Relaxed structures from a DFT study of a recoiling O atom in Al2O3; corundum structure, bonded to 4 Al, 190-atom cell at 0 K, 55° from pointing at a bonded neighbour, on a line that passes 0.7 Å from the O atom 2.6 Å ahead

They can include metastable forms, forms that only their symmetry keeps from distorting, and reference structures, such as a clean host or a free molecule. Many lattices were held, and may come from another functional. Learned potentials proposed many of the starting structures, and made any amorphous part.

A supercell after a recoil (76 Al and 114 O atoms), relaxed in r2SCAN:
190
Lattice="11.8813 -1.3719 -4.3244 -7.1288 -9.6036 -4.3244 -4.7525 10.9755 -4.3244" pbc="T T T"
O -0.735 -1.415 -11.826
Al -0.01 0.07 -10.989
Al -0.019 -2.677 -10.508
Al -2.391 1.44 -10.504
Al 2.362 1.464 -10.509
O 3.08 -5.313 -9.668
O 0.896 -4.051 -9.668
O -1.66 -2.785 -9.659
O 3.076 -2.792 -9.679
O 0.708 -1.193 -9.674
O -6.225 0.064 -9.659
O -1.475 0.069 -9.666
O 3.273 0.081 -9.686
O -4.033 1.33 -9.656
O 0.711 1.335 -9.672
O -1.66 2.925 -9.669
O 3.091 2.93 -9.663
O 0.9 4.191 -9.669
O 3.098 5.447 -9.666
O -4.027 -1.194 -9.642
Al 2.347 -1.293 -8.85
Al -0.022 -5.422 -8.823
Al 4.715 -5.421 -8.831
Al -7.14 -1.31 -8.818
Al -2.386 -1.304 -8.813
Al -4.768 2.812 -8.82
Al -0.016 2.81 -8.824
Al 4.736 2.808 -8.825
Al 2.382 6.912 -8.813
Al 2.337 -4.046 -8.358
Al 4.746 0.066 -8.354
Al 2.368 4.173 -8.356
Al 4.745 -8.163 -8.343
Al -2.392 -4.045 -8.338
Al -9.517 0.072 -8.349
Al -4.762 0.061 -8.334
Al -0.024 0.072 -8.347
Al -2.392 4.182 -8.342
Al 4.755 8.286 -8.343
O 3.747 -1.318 -7.595
O 6.442 -0.026 -7.558
O 3.821 -9.533 -7.502
O 1.638 -8.272 -7.501
O 6.386 -8.259 -7.504
O -0.747 -6.674 -7.497
O 4.023 -6.674 -7.502
O -3.313 -5.416 -7.498
O 1.443 -5.421 -7.503
O -5.498 -4.152 -7.489
O -0.747 -4.158 -7.5
O 4.003 -4.175 -7.515
O -7.874 -2.568 -7.499
O -3.12 -2.57 -7.49
O 1.615 -2.574 -7.506
O 6.382 -2.565 -7.462
O -10.433 -1.304 -7.509
O -5.687 -1.307 -7.49
O -0.936 -1.303 -7.503
O -7.874 -0.042 -7.505
O -3.119 -0.043 -7.494
O 1.609 -0.034 -7.506
O -5.498 1.547 -7.501
O 4.01 1.536 -7.493
O -10.248 1.557 -7.512
O -0.752 1.552 -7.508
O -8.063 2.818 -7.509
O -3.308 2.812 -7.503
O 1.438 2.811 -7.508
O 6.196 2.809 -7.502
O -5.493 4.074 -7.5
O -0.745 4.073 -7.501
O 4.013 4.07 -7.502
O 1.642 5.643 -7.501
O -3.116 5.663 -7.503
O 6.395 5.659 -7.499
O -0.929 6.905 -7.487
O 3.843 6.913 -7.497
O 4.003 9.776 -7.509
O 1.66 8.118 -7.407
Al -2.395 -6.78 -6.653
Al 2.358 -6.791 -6.659
Al 7.082 -6.723 -6.703
Al -9.523 -2.678 -6.669
Al -0.024 -2.677 -6.663
Al 4.676 -2.683 -6.727
Al -7.152 1.445 -6.666
Al -2.393 1.437 -6.662
Al 2.345 1.444 -6.663
Al 7.118 1.437 -6.668
Al 4.748 5.549 -6.66
Al -4.76 5.551 -6.66
Al -4.765 -2.672 -6.634
Al 0 5.538 -6.648
Al 2.362 9.675 -6.649
Al -2.375 -9.526 -6.166
Al -4.771 -5.415 -6.176
Al -0.017 -5.42 -6.18
Al 4.731 -5.422 -6.171
Al -7.151 -1.303 -6.182
Al -2.399 -1.307 -6.171
Al 2.342 -1.298 -6.191
Al 7.24 -1.329 -6.203
Al -4.766 2.807 -6.179
Al -0.026 2.815 -6.183
Al 4.734 2.818 -6.183
Al 9.485 2.81 -6.182
Al -7.132 6.917 -6.178
Al -2.385 6.919 -6.177
Al 2.378 6.918 -6.153
O 5.045 -1.046 -5.807
O 7.87 0.192 -5.357
O -3.838 1.432 -5.35
O -1.649 8.408 -5.351
O -4.029 -9.645 -5.348
O -6.409 -8.047 -5.341
O -1.669 -8.042 -5.327
O -3.852 -6.785 -5.34
O 0.902 -6.792 -5.34
O -6.412 -5.519 -5.326
O -1.663 -5.524 -5.338
O 3.088 -5.529 -5.341
O -4.044 -3.946 -5.328
O 0.715 -3.941 -5.34
O 5.465 -3.943 -5.342
O -6.237 -2.679 -5.322
O -1.472 -2.678 -5.338
O 3.29 -2.685 -5.347
O 8.118 -2.729 -5.349
O -4.045 -1.423 -5.328
O 0.71 -1.417 -5.341
O 10.24 -1.415 -5.336
O -6.418 0.172 -5.34
O -1.66 0.174 -5.339
O 3.004 0.22 -5.33
O 10.415 1.446 -5.335
O 0.87 1.458 -5.334
O 5.658 1.469 -5.319
O -6.418 2.703 -5.346
O -1.665 2.704 -5.339
O 3.08 2.716 -5.341
O 7.844 2.706 -5.338
O -4.036 4.287 -5.339
O 0.714 4.29 -5.335
O 5.465 4.295 -5.34
O -6.219 5.549 -5.339
O -1.472 5.55 -5.334
O 3.285 5.553 -5.33
O -4.027 6.811 -5.34
O 0.718 6.804 -5.321
O -6.374 8.388 -5.346
O -3.836 9.67 -5.343
O 5.997 -1.603 -4.865
Al -4.761 -8.16 -4.5
Al -2.391 -4.045 -4.495
Al 2.36 -4.048 -4.503
Al -4.764 0.06 -4.509
Al -0.02 0.064 -4.499
Al 9.502 0.067 -4.496
Al 4.654 0.166 -4.474
Al -2.391 4.182 -4.496
Al 2.361 4.191 -4.492
Al -4.747 8.292 -4.5
Al -2.389 -6.787 -4.015
Al -4.808 -2.748 -3.952
Al -0.007 -2.684 -4.023
Al -2.385 1.441 -4.024
Al 7.114 1.445 -4.012
Al 2.314 1.463 -4.022
Al -4.767 5.55 -4.02
Al -0.013 5.555 -4.011
Al 4.765 -2.736 -3.945
O -3.114 -5.309 -3.176
O -0.922 -4.054 -3.179
O -3.108 -2.797 -3.177
O 1.645 -2.788 -3.182
O -0.725 -1.202 -3.18
O 4.024 -1.191 -3.21
O -3.275 0.045 -3.181
O 1.439 0.073 -3.172
O -0.746 1.329 -3.173
O 3.977 1.351 -3.172
O -3.111 2.923 -3.179
O 1.619 2.934 -3.171
O -0.931 4.186 -3.171
O -3.122 5.444 -3.179
O 6.191 0.126 -3.119
Al -2.348 -1.336 -2.335
Al 2.371 -1.302 -2.345
Al -0.024 2.813 -2.333
Al -0.003 0.071 -1.854
